Relaxed structures from a DFT study of GaEt3 adsorbed on bare Co(0001)

They can include metastable forms and reference structures, such as a clean host or a free molecule. Learned potentials proposed many of the starting structures, and made any amorphous part.

A slab (C6Co64GaH15, net moment 115.6 μB), relaxed in r2SCAN+rVV10 with the first 32 atoms held:
86
Lattice="9.8533 0 0 -4.9267 8.5332 0 0 0 27" pbc="T T F"
Co 0 1.422 5
Co 2.463 1.422 5
Co 4.927 1.422 5
Co 7.39 1.422 5
Co -1.232 3.555 5
Co 1.232 3.555 5
Co 3.695 3.555 5
Co 6.158 3.555 5
Co -2.463 5.689 5
Co 0 5.689 5
Co 2.463 5.689 5
Co 4.927 5.689 5
Co -3.695 7.822 5
Co -1.232 7.822 5
Co 1.232 7.822 5
Co 3.695 7.822 5
Co 1.232 0.711 7.001
Co 3.695 0.711 7.001
Co 6.158 0.711 7.001
Co 8.622 0.711 7.001
Co 0 2.844 7.001
Co 2.463 2.844 7.001
Co 4.927 2.844 7.001
Co 7.39 2.844 7.001
Co -1.232 4.978 7.001
Co 1.232 4.978 7.001
Co 3.695 4.978 7.001
Co 6.158 4.978 7.001
Co -2.463 7.111 7.001
Co 0 7.111 7.001
Co 2.463 7.111 7.001
Co 4.927 7.111 7.001
Co -0.044 1.445 9.044
Co 3.654 3.579 9.045
Co 6.12 3.585 9.045
Co -0.038 5.71 9.045
Co 4.89 5.712 9.047
Co -1.276 7.851 9.045
Co 2.427 1.448 9.056
Co 4.903 1.431 9.085
Co 7.333 1.437 9.094
Co -1.271 3.579 9.056
Co 1.195 3.582 9.054
Co -2.498 5.714 9.056
Co 2.421 5.733 9.087
Co -3.737 7.849 9.051
Co 3.638 7.838 9.092
Co 1.209 7.855 9.11
Co 1.199 0.733 10.978
Co 3.643 0.725 10.975
Co 8.609 0.741 10.973
Co -0.029 2.859 10.974
Co 2.424 2.864 10.98
Co 4.885 2.885 10.954
Co 7.369 2.885 10.968
Co -1.258 5.002 10.985
Co 1.186 4.99 10.973
Co 3.674 4.979 10.965
Co 6.133 5.003 10.97
Co -2.491 7.133 10.972
Co -0.049 7.127 10.964
Co 4.922 7.129 10.962
Co 6.106 0.764 11.164
Co 2.451 7.102 11.152
H 6.253 1.96 12.736
H 3.51 6.472 12.74
Ga 1.051 7.737 13.206
H -0.994 5.059 13.322
C 6.007 1.224 13.557
H 3.841 1.484 13.625
C 2.886 6.896 13.577
H 8.971 0.195 13.795
H 2.625 5.992 14.138
H -1.34 7.382 14.115
H 6.884 1.341 14.203
C 4.726 1.697 14.236
H 0.442 4.864 14.315
C -0.521 5.381 14.263
C -0.383 6.894 14.319
H 4.734 2.776 14.423
C 3.794 7.832 14.371
H 4.74 7.351 14.642
H -1.15 4.994 15.071
H 4.581 1.192 15.194
H -0.091 7.203 15.333
H 3.313 8.161 15.297

A slab (C6Co64GaH15, net moment 115.5 μB), relaxed in r2SCAN+rVV10 with the first 32 atoms held:
86
Lattice="9.8533 0 0 -4.9267 8.5332 0 0 0 27" pbc="T T F"
Co 0 1.422 5
Co 2.463 1.422 5
Co 4.927 1.422 5
Co 7.39 1.422 5
Co -1.232 3.555 5
Co 1.232 3.555 5
Co 3.695 3.555 5
Co 6.158 3.555 5
Co -2.463 5.689 5
Co 0 5.689 5
Co 2.463 5.689 5
Co 4.927 5.689 5
Co -3.695 7.822 5
Co -1.232 7.822 5
Co 1.232 7.822 5
Co 3.695 7.822 5
Co 1.232 0.711 7.001
Co 3.695 0.711 7.001
Co 6.158 0.711 7.001
Co 8.622 0.711 7.001
Co 0 2.844 7.001
Co 2.463 2.844 7.001
Co 4.927 2.844 7.001
Co 7.39 2.844 7.001
Co -1.232 4.978 7.001
Co 1.232 4.978 7.001
Co 3.695 4.978 7.001
Co 6.158 4.978 7.001
Co -2.463 7.111 7.001
Co 0 7.111 7.001
Co 2.463 7.111 7.001
Co 4.927 7.111 7.001
Co -0.039 1.45 9.05
Co 7.344 1.452 9.05
Co 3.653 3.586 9.047
Co 2.443 1.43 9.098
Co 4.863 1.43 9.099
Co -1.274 3.586 9.063
Co 1.192 3.577 9.055
Co 6.115 3.577 9.051
Co -2.504 5.717 9.054
Co -0.043 5.717 9.059
Co 2.418 5.714 9.058
Co 4.884 5.715 9.054
Co -3.739 7.847 9.057
Co 1.191 7.849 9.058
Co 3.652 7.849 9.057
Co -1.273 7.855 9.097
Co 1.172 0.726 10.973
Co 6.143 0.736 10.975
Co 8.584 0.731 10.979
Co -0.041 2.861 10.98
Co 2.419 2.881 10.968
Co 4.902 2.887 10.965
Co 7.359 2.866 10.983
Co -1.271 5.006 10.981
Co 1.194 4.993 10.981
Co 3.661 5.005 10.977
Co 6.121 4.996 10.973
Co -2.513 7.121 11.001
Co -0.019 7.127 11.002
Co 2.432 7.133 10.974
Co 4.887 7.13 10.975
Co 3.662 0.749 11.215
H 3.455 1.907 12.675
Ga -1.259 7.62 13.222
H 0.566 4.841 13.31
C 3.62 1.145 13.507
H 1.338 7.23 13.589
H -3.828 7.272 13.659
H 5.768 1.392 13.799
H -2.973 5.746 13.836
H 2.681 1.256 14.061
C -2.914 6.817 14.055
C 0.418 6.881 14.069
C 4.827 1.637 14.301
C 0.44 5.374 14.266
H 4.809 2.723 14.445
H -0.493 4.998 14.696
H 1.262 5.052 14.914
H 0.386 7.387 15.044
H 4.856 1.173 15.29
C -2.809 7.057 15.565
H -2.755 8.123 15.804
H -1.919 6.584 15.988
H -3.676 6.651 16.095

A slab (C6Co64GaH15, net moment 115.6 μB), relaxed in r2SCAN+rVV10 with the first 32 atoms held:
86
Lattice="9.8533 0 0 -4.9267 8.5332 0 0 0 27" pbc="T T F"
Co 0 1.422 5
Co 2.463 1.422 5
Co 4.927 1.422 5
Co 7.39 1.422 5
Co -1.232 3.555 5
Co 1.232 3.555 5
Co 3.695 3.555 5
Co 6.158 3.555 5
Co -2.463 5.689 5
Co 0 5.689 5
Co 2.463 5.689 5
Co 4.927 5.689 5
Co -3.695 7.822 5
Co -1.232 7.822 5
Co 1.232 7.822 5
Co 3.695 7.822 5
Co 1.232 0.711 7.001
Co 3.695 0.711 7.001
Co 6.158 0.711 7.001
Co 8.622 0.711 7.001
Co 0 2.844 7.001
Co 2.463 2.844 7.001
Co 4.927 2.844 7.001
Co 7.39 2.844 7.001
Co -1.232 4.978 7.001
Co 1.232 4.978 7.001
Co 3.695 4.978 7.001
Co 6.158 4.978 7.001
Co -2.463 7.111 7.001
Co 0 7.111 7.001
Co 2.463 7.111 7.001
Co 4.927 7.111 7.001
Co 7.346 1.452 9.04
Co 3.651 3.579 9.043
Co -2.504 5.711 9.043
Co -0.039 5.718 9.044
Co -1.268 7.847 9.047
Co 3.655 7.842 9.046
Co 2.407 1.437 9.095
Co 4.884 1.45 9.053
Co -0.021 1.455 9.109
Co -1.253 3.563 9.088
Co 1.173 3.569 9.095
Co 6.122 3.582 9.056
Co 2.424 5.713 9.059
Co 4.891 5.716 9.054
Co 1.198 7.847 9.057
Co -3.738 7.867 9.084
Co 3.688 0.73 10.97
Co 6.131 0.736 10.967
Co 8.578 0.731 10.957
Co 2.454 2.877 10.969
Co 4.895 2.868 10.979
Co 7.341 2.857 10.976
Co -1.274 5.016 10.956
Co 1.21 5.019 10.967
Co 3.668 4.995 10.975
Co 6.12 4.997 10.98
Co -2.484 7.111 10.956
Co -0.029 7.136 10.968
Co 2.437 7.14 10.994
Co 4.886 7.127 10.973
Co 1.218 0.699 11.16
Co -0.05 2.895 11.179
H 0.2 4.067 12.73
H 2.416 0.39 12.785
Ga -0.193 1.311 13.212
H 2.299 7.5 13.256
C 1.65 0.494 13.6
C -0.057 3.338 13.556
H 7.666 3.776 13.694
H -3.718 6.898 13.698
H 2.091 1.288 14.215
H 0.852 3.392 14.167
H 3.709 6.945 14.155
C 2.864 7.636 14.193
H 7.347 1.216 14.277
C -1.274 3.896 14.286
C -3.337 7.697 14.343
C 8.213 0.554 14.364
H -1.169 4.964 14.502
H -2.349 7.384 14.694
H 2.196 7.305 14.996
H -1.434 3.377 15.234
H -3.997 7.756 15.212
H 8.616 0.707 15.375

A slab (C6Co64GaH15, net moment 115.6 μB), relaxed in r2SCAN+rVV10 with the first 32 atoms held:
86
Lattice="9.8533 0 0 -4.9267 8.5332 0 0 0 27" pbc="T T F"
Co 0 1.422 5
Co 2.463 1.422 5
Co 4.927 1.422 5
Co 7.39 1.422 5
Co -1.232 3.555 5
Co 1.232 3.555 5
Co 3.695 3.555 5
Co 6.158 3.555 5
Co -2.463 5.689 5
Co 0 5.689 5
Co 2.463 5.689 5
Co 4.927 5.689 5
Co -3.695 7.822 5
Co -1.232 7.822 5
Co 1.232 7.822 5
Co 3.695 7.822 5
Co 1.232 0.711 7.001
Co 3.695 0.711 7.001
Co 6.158 0.711 7.001
Co 8.622 0.711 7.001
Co 0 2.844 7.001
Co 2.463 2.844 7.001
Co 4.927 2.844 7.001
Co 7.39 2.844 7.001
Co -1.232 4.978 7.001
Co 1.232 4.978 7.001
Co 3.695 4.978 7.001
Co 6.158 4.978 7.001
Co -2.463 7.111 7.001
Co 0 7.111 7.001
Co 2.463 7.111 7.001
Co 4.927 7.111 7.001
Co -0.043 1.45 9.045
Co 6.115 3.578 9.044
Co -0.041 5.712 9.046
Co 2.425 5.717 9.045
Co -3.733 7.843 9.046
Co 1.195 7.845 9.047
Co 4.87 1.437 9.092
Co 7.349 1.449 9.051
Co 2.441 1.455 9.11
Co -1.268 3.581 9.056
Co 1.209 3.564 9.086
Co 3.638 3.569 9.094
Co -2.499 5.715 9.054
Co 4.887 5.712 9.056
Co 3.66 7.847 9.056
Co -1.274 7.866 9.087
Co 1.183 0.727 10.965
Co 6.154 0.728 10.962
Co 8.594 0.733 10.972
Co -0.051 2.858 10.976
Co 4.915 2.874 10.973
Co 7.358 2.866 10.978
Co -1.271 4.997 10.981
Co 1.19 5.017 10.955
Co 3.674 5.018 10.968
Co 6.129 4.992 10.974
Co -2.508 7.123 10.974
Co -0.021 7.112 10.965
Co 2.438 7.136 10.97
Co 4.9 7.136 10.985
Co 3.684 0.701 11.152
Co 2.412 2.896 11.164
H 4.748 0.059 12.737
H 2.565 4.083 12.746
Ga 2.291 1.329 13.208
H 5.168 7.192 13.326
C 4.129 0.493 13.572
C 2.322 3.347 13.566
H 0.157 3.622 13.638
H 5.288 2.327 13.782
H -1.06 8.127 14.14
H -0.079 0.975 14.158
H 3.2 3.46 14.211
C 0.877 0.478 14.336
C 1.043 3.821 14.251
H -3.239 6.976 14.3
C -4.199 7.5 14.264
C 5.04 1.43 14.36
H 1.059 4.898 14.45
H 5.987 0.949 14.627
H 5.032 7.108 15.075
H 0.896 3.307 15.203
H 1.195 0.772 15.347
H 4.564 1.761 15.287

A slab (C6Co64GaH15, net moment 115.4 μB), relaxed in r2SCAN+rVV10 with the first 32 atoms held:
86
Lattice="9.8533 0 0 -4.9267 8.5332 0 0 0 27" pbc="T T F"
Co 0 1.422 5
Co 2.463 1.422 5
Co 4.927 1.422 5
Co 7.39 1.422 5
Co -1.232 3.555 5
Co 1.232 3.555 5
Co 3.695 3.555 5
Co 6.158 3.555 5
Co -2.463 5.689 5
Co 0 5.689 5
Co 2.463 5.689 5
Co 4.927 5.689 5
Co -3.695 7.822 5
Co -1.232 7.822 5
Co 1.232 7.822 5
Co 3.695 7.822 5
Co 1.232 0.711 7.001
Co 3.695 0.711 7.001
Co 6.158 0.711 7.001
Co 8.622 0.711 7.001
Co 0 2.844 7.001
Co 2.463 2.844 7.001
Co 4.927 2.844 7.001
Co 7.39 2.844 7.001
Co -1.232 4.978 7.001
Co 1.232 4.978 7.001
Co 3.695 4.978 7.001
Co 6.158 4.978 7.001
Co -2.463 7.111 7.001
Co 0 7.111 7.001
Co 2.463 7.111 7.001
Co 4.927 7.111 7.001
Co 4.888 5.71 9.049
Co 4.888 1.447 9.053
Co 7.351 1.448 9.056
Co -0.034 1.456 9.099
Co 2.418 1.456 9.081
Co -1.26 3.572 9.077
Co 1.189 3.579 9.089
Co 3.645 3.574 9.065
Co 6.12 3.58 9.059
Co -2.504 5.711 9.056
Co -0.036 5.711 9.056
Co 2.416 5.714 9.062
Co -1.28 7.847 9.052
Co 1.191 7.848 9.054
Co 3.65 7.848 9.055
Co -3.737 7.853 9.063
Co 1.207 0.697 11.029
Co 3.668 0.736 10.967
Co 6.133 0.736 10.974
Co 8.588 0.727 11.008
Co 2.429 2.858 11.046
Co 4.888 2.864 10.979
Co 7.358 2.855 10.975
Co -1.293 5.007 10.964
Co 1.184 5.015 11.019
Co 3.69 5.013 10.955
Co 6.118 4.994 10.991
Co -2.5 7.12 10.987
Co -0.042 7.143 10.962
Co 2.432 7.133 10.983
Co 4.882 7.126 10.987
Co -0.035 2.879 11.115
C 1.179 3.745 12.733
H 1.499 4.81 12.892
H 2.094 3.178 13.022
Ga 0.029 0.032 13.11
H 2.022 7.203 13.354
H 2.529 0.928 13.489
H -0.465 2.564 13.646
H -2.264 6.966 13.678
C 0.089 3.497 13.79
H -0.648 4.302 13.767
C 1.777 0.384 14.065
H 3.167 6.126 14.158
C 2.619 7.066 14.269
C -2.595 7.574 14.53
C 3.552 8.244 14.491
H 7.905 0.641 14.567
H 0.532 3.461 14.792
H 1.493 1.013 14.917
H 1.901 6.944 15.088
H -3.339 6.983 15.073
H -1.731 7.701 15.189
H 4.105 8.134 15.43

A slab (C6Co64GaH15, net moment 115.3 μB), relaxed in r2SCAN+rVV10 with the first 32 atoms held:
86
Lattice="9.8533 0 0 -4.9267 8.5332 0 0 0 27" pbc="T T F"
Co 0 1.422 5
Co 2.463 1.422 5
Co 4.927 1.422 5
Co 7.39 1.422 5
Co -1.232 3.555 5
Co 1.232 3.555 5
Co 3.695 3.555 5
Co 6.158 3.555 5
Co -2.463 5.689 5
Co 0 5.689 5
Co 2.463 5.689 5
Co 4.927 5.689 5
Co -3.695 7.822 5
Co -1.232 7.822 5
Co 1.232 7.822 5
Co 3.695 7.822 5
Co 1.232 0.711 7.001
Co 3.695 0.711 7.001
Co 6.158 0.711 7.001
Co 8.622 0.711 7.001
Co 0 2.844 7.001
Co 2.463 2.844 7.001
Co 4.927 2.844 7.001
Co 7.39 2.844 7.001
Co -1.232 4.978 7.001
Co 1.232 4.978 7.001
Co 3.695 4.978 7.001
Co 6.158 4.978 7.001
Co -2.463 7.111 7.001
Co 0 7.111 7.001
Co 2.463 7.111 7.001
Co 4.927 7.111 7.001
Co -1.273 3.577 9.049
Co -0.028 1.437 9.076
Co 2.426 1.444 9.094
Co 4.878 1.437 9.071
Co 7.346 1.446 9.052
Co 1.198 3.572 9.064
Co 3.646 3.573 9.065
Co 6.116 3.581 9.051
Co -2.507 5.715 9.054
Co -0.046 5.714 9.055
Co 2.421 5.713 9.057
Co 4.885 5.719 9.057
Co 1.193 7.843 9.064
Co 3.649 7.844 9.063
Co -3.737 7.858 9.084
Co -1.272 7.853 9.072
Co 6.124 0.729 10.99
Co 8.586 0.74 10.989
Co -0.067 2.872 10.965
Co 4.919 2.869 10.96
Co 7.351 2.855 10.973
Co -1.262 5 10.977
Co 1.195 4.994 10.965
Co 3.658 4.99 10.965
Co 6.109 5.006 10.98
Co -2.505 7.098 10.974
Co -0.034 7.132 10.989
Co 2.425 7.117 11.015
Co 4.889 7.141 10.999
Co 1.199 0.739 11.088
Co 3.67 0.71 11.055
Co 2.413 2.877 11.052
C 2.485 1.448 12.719
H 3.506 1.04 12.948
H 2.604 2.538 12.963
Ga 2.583 8.381 13.102
H 1.967 5.863 13.602
H 0.527 1.273 13.689
H -3.464 8.307 13.691
C 1.535 0.861 13.775
H 5.681 2.283 13.813
H 8.179 2.237 13.879
H 4.472 5.983 13.852
C 2.432 6.678 14.16
C 7.611 1.42 14.33
C 6.201 1.887 14.693
C 3.81 6.274 14.677
H 1.903 1.097 14.78
H 1.756 6.937 14.985
H 5.589 1.076 15.099
H 8.152 1.085 15.222
H 4.303 7.09 15.216
H 6.222 2.686 15.441
H 3.753 5.421 15.361

A slab (C6Co64GaH15, net moment 115.6 μB), relaxed in r2SCAN+rVV10 with the first 32 atoms held:
86
Lattice="9.8533 0 0 -4.9267 8.5332 0 0 0 27" pbc="T T F"
Co 0 1.422 5
Co 2.463 1.422 5
Co 4.927 1.422 5
Co 7.39 1.422 5
Co -1.232 3.555 5
Co 1.232 3.555 5
Co 3.695 3.555 5
Co 6.158 3.555 5
Co -2.463 5.689 5
Co 0 5.689 5
Co 2.463 5.689 5
Co 4.927 5.689 5
Co -3.695 7.822 5
Co -1.232 7.822 5
Co 1.232 7.822 5
Co 3.695 7.822 5
Co 1.232 0.711 7.001
Co 3.695 0.711 7.001
Co 6.158 0.711 7.001
Co 8.622 0.711 7.001
Co 0 2.844 7.001
Co 2.463 2.844 7.001
Co 4.927 2.844 7.001
Co 7.39 2.844 7.001
Co -1.232 4.978 7.001
Co 1.232 4.978 7.001
Co 3.695 4.978 7.001
Co 6.158 4.978 7.001
Co -2.463 7.111 7.001
Co 0 7.111 7.001
Co 2.463 7.111 7.001
Co 4.927 7.111 7.001
Co -0.04 1.443 9.043
Co 1.19 3.581 9.048
Co -2.509 5.713 9.043
Co 3.653 7.844 9.047
Co 2.423 1.45 9.05
Co 4.884 1.448 9.079
Co 7.344 1.457 9.094
Co -1.296 3.567 9.087
Co 3.667 3.579 9.071
Co 6.126 3.568 9.101
Co -0.041 5.714 9.056
Co 2.419 5.713 9.067
Co 4.877 5.709 9.055
Co -3.734 7.845 9.061
Co -1.266 7.841 9.056
Co 1.193 7.859 9.069
Co 1.201 0.733 10.98
Co 3.631 0.705 10.962
Co 6.123 0.732 11.033
Co 8.626 0.709 10.954
Co -0.021 2.864 10.954
Co 2.433 2.864 10.97
Co 4.885 2.877 11.046
Co -1.262 5.014 10.96
Co 1.195 4.985 11.001
Co 3.655 5 11.014
Co 6.114 5.044 10.963
Co -2.484 7.128 10.983
Co -0.019 7.129 11.007
Co 2.438 7.147 10.998
Co 4.898 7.132 10.976
Co 7.356 2.86 11.187
C 6.049 2.149 12.704
H -1.838 3.246 12.908
H 5.966 1.08 13.003
H 5.055 2.591 12.969
Ga 1.773 6.095 13.104
C 7.143 2.837 13.514
H 3.063 8.307 13.663
H 0.596 3.871 13.79
H -1.214 5.645 13.877
H 4.766 6.493 13.914
H 6.762 3.712 14.041
H 7.628 2.15 14.211
C 2.813 7.399 14.217
C 0.767 4.83 14.283
C -0.545 5.47 14.728
C 4.081 6.727 14.737
H 2.144 7.68 15.04
H 1.425 4.645 15.14
H -0.387 6.44 15.209
H 3.864 5.79 15.258
H -1.082 4.84 15.446
H 4.624 7.371 15.437

A slab (C6Co64GaH15, net moment 103.5 μB), relaxed in rev-vdW-DF2 with the first 32 atoms held:
86
Lattice="9.8918 0 0 -4.9459 8.5665 0 0 0 27.1053" pbc="T T F"
Co 0 1.428 5.019
Co 2.473 1.428 5.019
Co 4.946 1.428 5.019
Co 7.419 1.428 5.019
Co -1.237 3.569 5.019
Co 1.237 3.569 5.019
Co 3.709 3.569 5.019
Co 6.182 3.569 5.019
Co -2.473 5.711 5.019
Co 0 5.711 5.019
Co 2.473 5.711 5.019
Co 4.946 5.711 5.019
Co -3.709 7.853 5.019
Co -1.237 7.853 5.019
Co 1.237 7.853 5.019
Co 3.709 7.853 5.019
Co 1.237 0.714 7.028
Co 3.709 0.714 7.028
Co 6.182 0.714 7.028
Co 8.656 0.714 7.028
Co 0 2.855 7.028
Co 2.473 2.855 7.028
Co 4.946 2.855 7.028
Co 7.419 2.855 7.028
Co -1.237 4.997 7.028
Co 1.237 4.997 7.028
Co 3.709 4.997 7.028
Co 6.182 4.997 7.028
Co -2.473 7.139 7.028
Co 0 7.139 7.028
Co 2.473 7.139 7.028
Co 4.946 7.139 7.028
Co 0.009 1.429 9.053
Co 2.499 1.432 9.136
Co 4.939 1.415 9.081
Co 7.428 1.426 9.059
Co 1.26 3.55 9.083
Co -1.226 3.568 9.066
Co 3.705 3.555 9.083
Co 6.191 3.565 9.058
Co -2.462 5.708 9.064
Co 0.005 5.705 9.057
Co 2.483 5.708 9.054
Co 4.956 5.705 9.063
Co -3.698 7.848 9.052
Co 1.248 7.846 9.053
Co 3.721 7.849 9.061
Co -1.231 7.867 9.082
Co 1.201 0.693 10.989
Co 6.218 0.713 10.981
Co 8.663 0.714 11.001
Co -0.012 2.849 11.001
Co 4.973 2.86 10.99
Co 7.425 2.855 11.009
Co -1.236 4.993 11.008
Co 1.23 5.015 10.978
Co 3.73 5.012 10.987
Co 6.192 4.99 11.006
Co -2.48 7.125 10.994
Co 0.017 7.115 10.987
Co 2.487 7.14 10.998
Co 4.955 7.137 11.008
Co 3.73 0.686 11.151
Co 2.463 2.881 11.155
H -0.144 8.531 12.733
H 2.703 4.097 12.756
Ga 2.298 1.311 13.2
H 5.244 7.229 13.444
C 4.136 0.379 13.55
C 2.435 3.35 13.565
H 0.285 3.761 13.693
H 5.378 2.145 13.907
H -1.154 8.031 14.061
H -0.045 1.025 14.239
H 3.341 3.382 14.193
C 1.201 3.875 14.299
C 0.912 0.515 14.428
C 5.02 1.252 14.443
C -4.202 7.568 14.4
H 1.296 4.948 14.54
H -3.244 7.032 14.505
H 5.911 0.7 14.788
H 1.036 3.332 15.242
H 5.023 7.213 15.204
H 4.478 1.596 15.34
H 1.258 0.844 15.426

A slab (C6Co64GaH15, net moment 105.9 μB), relaxed in vdW-DF2 with the first 32 atoms held:
86
Lattice="10.2031 0 0 -5.1016 8.8362 0 0 0 27.9585" pbc="T T F"
Co 0 1.472 5.178
Co 2.55 1.472 5.178
Co 5.102 1.472 5.178
Co 7.652 1.472 5.178
Co -1.276 3.681 5.178
Co 1.276 3.681 5.178
Co 3.826 3.681 5.178
Co 6.377 3.681 5.178
Co -2.55 5.891 5.178
Co 0 5.891 5.178
Co 2.55 5.891 5.178
Co 5.102 5.891 5.178
Co -3.826 8.1 5.178
Co -1.276 8.1 5.178
Co 1.276 8.1 5.178
Co 3.826 8.1 5.178
Co 1.276 0.736 7.249
Co 3.826 0.736 7.249
Co 6.377 0.736 7.249
Co 8.928 0.736 7.249
Co 0 2.945 7.249
Co 2.55 2.945 7.249
Co 5.102 2.945 7.249
Co 7.652 2.945 7.249
Co -1.276 5.155 7.249
Co 1.276 5.155 7.249
Co 3.826 5.155 7.249
Co 6.377 5.155 7.249
Co -2.55 7.363 7.249
Co 0 7.363 7.249
Co 2.55 7.363 7.249
Co 5.102 7.363 7.249
Co 0.014 1.465 9.36
Co 2.564 1.465 9.361
Co 5.115 1.466 9.36
Co 7.666 1.464 9.358
Co -1.262 3.674 9.358
Co 1.288 3.673 9.36
Co 3.839 3.674 9.36
Co 6.39 3.674 9.358
Co -2.537 5.884 9.358
Co 0.014 5.883 9.358
Co 2.564 5.883 9.359
Co 5.115 5.883 9.358
Co -3.812 8.092 9.36
Co -1.262 8.093 9.36
Co 1.289 8.092 9.359
Co 3.84 8.092 9.359
Co 1.287 0.731 11.362
Co 3.836 0.732 11.362
Co 6.388 0.728 11.358
Co 8.937 0.729 11.359
Co 0.008 2.938 11.362
Co 2.561 2.938 11.362
Co 5.112 2.943 11.362
Co 7.662 2.939 11.355
Co -1.264 5.148 11.355
Co 1.288 5.15 11.358
Co 6.387 5.15 11.355
Co 3.835 5.15 11.358
Co -2.537 7.356 11.362
Co 0.013 7.358 11.358
Co 2.561 7.358 11.362
Co 5.11 7.359 11.358
H -0.238 2.87 14.114
H 5.168 3.231 14.111
H -2.322 7.207 14.109
H 4.962 0.682 14.349
H 2.074 3.965 14.343
H -4.426 8.661 14.343
Ga 2.57 1.491 14.988
C 4.6 1.367 15.124
H 6.437 2.587 15.15
C 5.352 2.714 15.061
C 0.121 3.291 15.062
C 1.663 3.312 15.122
H -0.311 4.295 15.149
H -3.517 6.429 15.147
C -2.864 7.306 15.058
C -3.654 8.631 15.121
H -0.306 2.677 15.861
H 5.032 3.393 15.856
H -2.117 7.243 15.855
H 4.802 0.863 16.079
H 2.002 3.741 16.074
H -4.194 8.708 16.073

The free adsorbate (C6GaH15), relaxed in rev-vdW-DF2:
22
C6GaH15
Ga 0.007 0.005 0.012
C -2.349 -0.823 1.643
C -0.981 -1.297 1.144
H -2.855 -1.581 2.262
H -2.264 0.089 2.253
H -3.024 -0.583 0.807
H -1.078 -2.231 0.563
H -0.325 -1.561 1.993
C 0.05 2.69 -1.286
C -0.791 1.783 -0.384
H 0.236 2.226 -2.267
H -0.437 3.661 -1.474
H 1.035 2.902 -0.844
H -0.995 2.275 0.584
H -1.787 1.606 -0.825
C 2.287 -1.877 -0.378
C 1.787 -0.474 -0.734
H 2.381 -2.011 0.71
H 1.596 -2.656 -0.735
H 3.275 -2.093 -0.818
H 1.73 -0.344 -1.829
H 2.504 0.295 -0.396

The free adsorbate (C6GaH15), relaxed in vdW-DF2:
22
C6GaH15
Ga 0.005 0.004 0.008
C -2.384 -0.839 1.67
C -1.006 -1.321 1.167
H -2.881 -1.595 2.287
H -2.296 0.068 2.275
H -3.055 -0.606 0.839
H -1.108 -2.246 0.589
H -0.355 -1.576 2.012
C 0.048 2.734 -1.305
C -0.803 1.821 -0.395
H 0.229 2.272 -2.279
H -0.439 3.697 -1.487
H 1.026 2.942 -0.862
H -0.999 2.31 0.566
H -1.79 1.647 -0.839
C 2.325 -1.904 -0.386
C 1.823 -0.489 -0.747
H 2.415 -2.034 0.696
H 1.64 -2.677 -0.746
H 3.307 -2.112 -0.822
H 1.767 -0.366 -1.835
H 2.534 0.271 -0.404

A slab (C6Co64GaH15, net moment 103.4 μB), relaxed in rev-vdW-DF2 with the first 32 atoms held:
86
Lattice="9.8918 0 0 -4.9459 8.5665 0 0 0 27.1053" pbc="T T F"
Co 0 1.428 5.019
Co 2.473 1.428 5.019
Co 4.946 1.428 5.019
Co 7.419 1.428 5.019
Co -1.237 3.569 5.019
Co 1.237 3.569 5.019
Co 3.709 3.569 5.019
Co 6.182 3.569 5.019
Co -2.473 5.711 5.019
Co 0 5.711 5.019
Co 2.473 5.711 5.019
Co 4.946 5.711 5.019
Co -3.709 7.853 5.019
Co -1.237 7.853 5.019
Co 1.237 7.853 5.019
Co 3.709 7.853 5.019
Co 1.237 0.714 7.028
Co 3.709 0.714 7.028
Co 6.182 0.714 7.028
Co 8.656 0.714 7.028
Co 0 2.855 7.028
Co 2.473 2.855 7.028
Co 4.946 2.855 7.028
Co 7.419 2.855 7.028
Co -1.237 4.997 7.028
Co 1.237 4.997 7.028
Co 3.709 4.997 7.028
Co 6.182 4.997 7.028
Co -2.473 7.139 7.028
Co 0 7.139 7.028
Co 2.473 7.139 7.028
Co 4.946 7.139 7.028
Co 0.014 1.417 9.073
Co 2.479 1.422 9.091
Co 4.947 1.415 9.066
Co 7.426 1.424 9.057
Co -1.229 3.567 9.06
Co 1.248 3.561 9.074
Co 3.708 3.56 9.07
Co 6.189 3.567 9.058
Co -2.466 5.706 9.064
Co 0.005 5.708 9.066
Co 2.48 5.706 9.058
Co 4.955 5.709 9.063
Co 1.245 7.847 9.07
Co 3.715 7.848 9.071
Co -3.701 7.858 9.08
Co -1.228 7.852 9.077
Co 6.189 0.708 11.01
Co 8.663 0.714 11.014
Co 7.425 2.847 10.998
Co -0.025 2.858 10.995
Co 4.978 2.858 10.984
Co -1.229 4.996 11.01
Co 1.238 4.995 10.996
Co 3.719 4.992 10.992
Co 6.182 4.997 11.008
Co -2.473 7.106 11
Co 0.011 7.138 11.017
Co 2.478 7.125 11.028
Co 4.952 7.146 11.012
Co 1.255 0.723 11.092
Co 3.718 0.689 11.063
Co 2.461 2.866 11.065
C 2.481 1.424 12.704
H 3.516 0.996 12.912
H 2.635 2.531 12.921
Ga 2.481 8.413 13.139
H 2.093 5.831 13.62
C 1.575 0.894 13.833
H 0.577 1.354 13.799
H 5.543 2.35 13.777
H -3.497 8.37 13.773
H 4.594 6.142 13.886
H 8.047 2.242 13.951
C 2.499 6.676 14.196
C 7.433 1.437 14.383
C 6.019 1.941 14.685
C 3.903 6.37 14.716
H 2.022 1.13 14.816
H 1.795 6.884 15.022
H 5.365 1.141 15.072
H 7.931 1.084 15.303
H 4.331 7.215 15.28
H 6.029 2.749 15.436
H 3.905 5.495 15.389
